Relaxed structures: Fddd TiSi2(111) on P-3m1 SrMg2As2(0001)

5 cells of TiSi2(111) on 7 of SrMg2As2(0001), with [2-1-1] along [1-100]; the film is strained by +4.6% and −0.1% in the plane and −0.7% along its normal. The learned potential PET-MAD placed the film on the substrate, for up to three pairs of terminations. DFT then relaxed up to 6 Å on each side of the interface, with the rest of the substrate held and the rest of the film rigid, and the same atoms of each slab alone.

The interface (42 As, 42 Mg, 80 Si, 21 Sr and 40 Ti atoms), relaxed in r2SCAN+rVV10:
225
Lattice="0 7.6245 0 -15.4069 -3.8122 0 0 0 50.4" pbc="T T F"
Mg -13.21 -2.538 7.476
Mg -11.009 1.274 7.476
Mg -6.607 1.274 7.476
Mg -2.205 1.274 7.476
Mg -8.808 5.087 7.476
Mg -4.406 5.087 7.476
Mg -0.004 5.087 7.476
As -11.008 -1.269 8.062
As -6.606 -1.269 8.062
As -13.209 2.544 8.062
As -8.807 2.544 8.062
As -4.405 2.544 8.062
As -0.003 2.544 8.062
As -2.204 6.356 8.062
Sr -13.205 0.004 10.073
Sr -8.803 0.004 10.073
Sr -4.401 0.004 10.073
Sr 0.001 0.004 10.073
Sr -11.004 3.816 10.073
Sr -6.602 3.816 10.073
Sr -2.2 3.816 10.073
As -13.206 -2.542 11.992
As -11.005 1.271 11.992
As -6.603 1.271 11.992
As -2.201 1.271 11.992
As -8.804 5.083 11.992
As -4.402 5.083 11.992
As 0 5.083 11.992
Mg -11.005 -1.271 12.798
Mg -6.603 -1.271 12.798
Mg -13.206 2.542 12.798
Mg -8.804 2.541 12.798
Mg -4.402 2.542 12.798
Mg 0 2.542 12.798
Mg -2.201 6.354 12.798
Mg -13.206 -2.542 14.697
Mg -11.005 1.271 14.697
Mg -6.603 1.271 14.697
Mg -2.201 1.271 14.697
Mg -8.804 5.083 14.697
Mg -4.402 5.083 14.697
Mg 0 5.083 14.697
As -11.005 -1.271 15.503
As -6.603 -1.271 15.503
As -13.206 2.542 15.503
As -8.804 2.541 15.503
As -4.402 2.542 15.503
As 0 2.542 15.503
As -2.201 6.354 15.503
Sr -13.206 0 17.442
Sr -8.804 0 17.442
Sr -4.402 0 17.442
Sr 0 0 17.442
Sr -11.005 3.812 17.442
Sr -6.603 3.812 17.442
Sr -2.201 3.812 17.442
As -13.206 -2.542 19.381
As -11.005 1.271 19.381
As -6.603 1.271 19.381
As -2.201 1.271 19.381
As -8.804 5.083 19.381
As -4.402 5.083 19.381
As 0 5.083 19.381
Mg -11.005 -1.271 20.187
Mg -6.603 -1.271 20.187
Mg -13.206 2.542 20.187
Mg -8.804 2.541 20.187
Mg -4.402 2.542 20.187
Mg 0 2.542 20.187
Mg -2.201 6.354 20.187
Mg -13.206 -2.542 22.086
Mg -11.005 1.271 22.086
Mg -6.603 1.271 22.086
Mg -2.201 1.271 22.086
Mg -8.804 5.083 22.086
Mg -4.402 5.083 22.086
Mg 0 5.083 22.086
As -10.974 -1.278 22.894
As -6.602 -1.266 22.924
As -13.179 2.54 22.863
As -8.785 2.545 22.916
As -4.423 2.543 22.913
As -0.008 2.535 22.853
As -2.236 6.353 22.877
Sr -13.181 -0.044 24.704
Sr -0.011 7.603 24.685
Sr -10.958 3.788 24.811
Sr -2.232 3.779 24.762
Sr -8.758 0.031 24.899
Sr -4.43 0.021 24.878
Sr -6.606 3.896 24.934
As -15.403 1.207 26.305
As -13.239 -2.643 26.544
As -2.122 1.231 26.735
As -11.052 1.236 26.778
As -6.593 1.456 26.824
As -8.772 5.191 26.989
As -4.344 5.199 27.079
Mg -15.33 -1.219 27.409
Mg -1.932 6.285 27.44
Mg -13.424 2.332 27.462
Mg -11.174 -1.44 27.619
Mg -4.286 2.583 27.619
Mg -8.825 2.572 27.777
Mg -6.546 -0.934 27.9
Si -13.604 -3.04 29.068
Si -10.542 0.719 29.186
Si -1.917 0.736 29.347
Si -1.262 4.285 29.302
Si -7.493 4.478 29.348
Si -4.363 0.536 29.47
Si -5.094 4.476 29.589
Si -14.262 0.645 29.873
Si -8.238 0.627 29.968
Ti -6.291 2.173 29.984
Si -11.287 4.446 29.966
Ti -9.393 -1.593 30.052
Ti -3.102 5.925 30.108
Ti -12.397 2.232 30.204
Ti -15.389 -1.657 30.285
Ti -3.1 2.842 30.947
Ti -0.077 6.734 30.906
Ti -6.205 -0.97 30.97
Ti -12.366 -0.901 30.956
Ti -9.281 2.887 30.96
Si -13.401 -3.238 31.534
Si -10.28 0.552 31.586
Si -7.112 4.253 31.634
Si -1.026 4.358 31.612
Si -4.018 0.415 31.693
Si -10.31 -2.467 32.315
Si -13.4 1.339 32.338
Si -7.205 1.329 32.301
Si -1.083 1.317 32.337
Si -4.132 5.126 32.294
Si -5.191 2.867 32.544
Si -14.453 -0.889 32.606
Si -8.314 -0.924 32.556
Si -11.397 2.922 32.579
Si -2.108 6.708 32.573
Si -5.332 -0.159 33.573
Si -11.473 -0.135 33.576
Si -14.529 3.67 33.562
Si -8.417 3.669 33.555
Si -2.217 3.653 33.576
Ti -12.409 -2.492 33.842
Ti -9.329 1.315 33.839
Ti -3.179 1.316 33.85
Ti -6.257 5.119 33.832
Ti -0.084 5.13 33.854
Ti -9.412 -1.711 34.792
Ti -12.493 2.101 34.792
Ti -6.33 2.101 34.792
Ti -0.168 2.101 34.792
Ti -3.249 5.913 34.792
Si -13.467 -0.248 35.093
Si -7.304 -0.248 35.093
Si -1.141 -0.248 35.093
Si -10.385 3.565 35.093
Si -4.222 3.565 35.093
Si -13.485 -3.289 36.032
Si -10.404 0.523 36.032
Si -4.241 0.523 36.032
Si -7.322 4.335 36.032
Si -1.159 4.335 36.032
Si -11.538 -1.703 36.285
Si -14.62 2.109 36.285
Si -8.457 2.109 36.285
Si -2.294 2.109 36.285
Si -5.376 5.921 36.285
Si -14.634 -0.93 37.22
Si -8.472 -0.93 37.22
Si -11.553 2.882 37.22
Si -5.39 2.882 37.22
Si -2.309 6.694 37.22
Ti -12.53 0.537 37.522
Ti -6.367 0.537 37.522
Ti -0.205 0.537 37.522
Ti -9.449 4.349 37.522
Ti -3.286 4.349 37.522
Ti -12.599 -2.506 38.45
Ti -9.518 1.307 38.45
Ti -3.355 1.306 38.45
Ti -6.436 5.119 38.45
Ti -0.273 5.119 38.45
Si -10.442 -1.039 38.75
Si -4.28 -1.039 38.75
Si -13.524 2.773 38.75
Si -7.361 2.773 38.75
Si -1.198 2.773 38.75
Si -13.612 -0.286 39.733
Si -7.449 -0.286 39.733
Si -1.286 -0.286 39.733
Si -10.531 3.526 39.733
Si -4.368 3.526 39.733
Si -14.718 -2.524 39.978
Si -11.637 1.288 39.978
Si -5.474 1.288 39.978
Si -8.555 5.1 39.978
Si -2.393 5.1 39.978
Si -11.69 -1.72 40.697
Si -14.772 2.092 40.697
Si -8.609 2.092 40.697
Si -2.446 2.092 40.697
Si -5.528 5.904 40.697
Ti -9.556 -0.297 41.325
Ti -3.393 -0.297 41.325
Ti -12.637 3.515 41.325
Ti -6.475 3.515 41.325
Ti -0.312 3.515 41.325
Ti -12.729 0.459 42.138
Ti -6.567 0.459 42.138
Ti -0.404 0.459 42.138
Ti -9.648 4.271 42.138
Ti -3.485 4.271 42.138
Si -13.834 -1.851 42.447
Si -7.672 -1.851 42.447
Si -10.753 1.962 42.447
Si -4.59 1.962 42.447
Si -1.509 5.774 42.447
Si -11.471 -1.728 43.012
Si -14.552 2.085 43.012
Si -8.39 2.085 43.012
Si -2.227 2.085 43.012
Si -5.308 5.897 43.012

The strained slab of Fddd TiSi2(111) alone (80 Si and 40 Ti atoms), relaxed in r2SCAN+rVV10:
120
Lattice="0 7.6245 0 -15.4069 -3.8122 0 0 0 26.88" pbc="T T F"
Si -13.508 -3.278 6.531
Si -10.426 0.534 6.531
Si -4.263 0.534 6.531
Si -7.345 4.346 6.531
Si -1.182 4.346 6.531
Si -14.243 0.631 7.142
Si -8.08 0.631 7.142
Si -1.918 0.631 7.143
Si -11.162 4.443 7.142
Si -4.999 4.443 7.142
Ti -15.338 -1.687 7.443
Ti -9.175 -1.687 7.443
Ti -12.256 2.126 7.443
Ti -6.094 2.126 7.443
Ti -3.012 5.938 7.443
Ti -12.357 -0.948 8.245
Ti -6.194 -0.948 8.245
Ti -9.275 2.864 8.245
Ti -3.113 2.864 8.245
Ti -0.031 6.676 8.245
Si -13.355 -3.294 8.856
Si -10.274 0.519 8.856
Si -4.111 0.519 8.856
Si -7.192 4.331 8.856
Si -1.03 4.331 8.856
Si -10.287 -2.508 9.595
Si -13.368 1.304 9.595
Si -7.205 1.304 9.595
Si -1.042 1.304 9.595
Si -4.124 5.116 9.595
Si -14.448 -0.928 9.857
Si -8.286 -0.928 9.857
Si -11.367 2.884 9.857
Si -5.204 2.884 9.857
Si -2.123 6.696 9.857
Si -11.439 -0.183 10.85
Si -5.277 -0.183 10.85
Si -14.521 3.629 10.85
Si -8.358 3.629 10.85
Si -2.195 3.629 10.85
Ti -12.384 -2.534 11.114
Ti -9.303 1.278 11.114
Ti -3.14 1.278 11.114
Ti -6.221 5.09 11.114
Ti -0.059 5.09 11.114
Ti -9.386 -1.734 12.074
Ti -12.468 2.078 12.074
Ti -6.305 2.078 12.074
Ti -0.142 2.078 12.074
Ti -3.223 5.891 12.074
Si -13.441 -0.27 12.374
Si -7.278 -0.27 12.374
Si -1.116 -0.27 12.374
Si -10.36 3.542 12.374
Si -4.197 3.542 12.374
Si -13.459 -3.312 13.314
Si -10.378 0.5 13.314
Si -4.215 0.5 13.314
Si -7.297 4.313 13.314
Si -1.134 4.312 13.314
Si -11.513 -1.726 13.567
Si -14.594 2.087 13.567
Si -8.431 2.087 13.567
Si -2.269 2.087 13.567
Si -5.35 5.899 13.567
Si -14.609 -0.953 14.502
Si -8.446 -0.953 14.502
Si -11.528 2.86 14.502
Si -5.365 2.86 14.502
Si -2.283 6.672 14.502
Ti -12.505 0.514 14.804
Ti -6.342 0.514 14.804
Ti -0.179 0.514 14.804
Ti -9.423 4.327 14.804
Ti -3.26 4.327 14.804
Ti -12.573 -2.528 15.732
Ti -9.492 1.284 15.732
Ti -3.329 1.284 15.732
Ti -6.411 5.096 15.732
Ti -0.248 5.096 15.732
Si -10.417 -1.062 16.031
Si -13.498 2.751 16.031
Si -7.336 2.751 16.031
Si -1.173 2.751 16.031
Si -4.254 6.563 16.031
Si -13.586 -0.308 17.014
Si -7.424 -0.308 17.014
Si -1.261 -0.308 17.014
Si -10.505 3.504 17.014
Si -4.342 3.504 17.014
Si -14.693 -2.547 17.26
Si -11.611 1.266 17.26
Si -5.449 1.266 17.26
Si -8.53 5.078 17.26
Si -2.367 5.078 17.26
Si -11.665 -1.742 17.978
Si -14.746 2.07 17.978
Si -8.584 2.07 17.978
Si -2.421 2.07 17.978
Si -5.502 5.882 17.978
Ti -9.531 -0.32 18.607
Ti -3.368 -0.32 18.607
Ti -12.612 3.493 18.607
Ti -6.449 3.493 18.607
Ti -0.287 3.493 18.607
Ti -12.704 0.436 19.419
Ti -6.541 0.436 19.419
Ti -0.378 0.436 19.419
Ti -9.623 4.249 19.419
Ti -3.46 4.249 19.419
Si -13.809 -1.873 19.728
Si -7.646 -1.873 19.728
Si -10.727 1.939 19.728
Si -4.565 1.939 19.728
Si -1.483 5.751 19.728
Si -11.446 -1.75 20.293
Si -14.527 2.062 20.293
Si -8.364 2.062 20.293
Si -2.201 2.062 20.293
Si -5.283 5.874 20.293
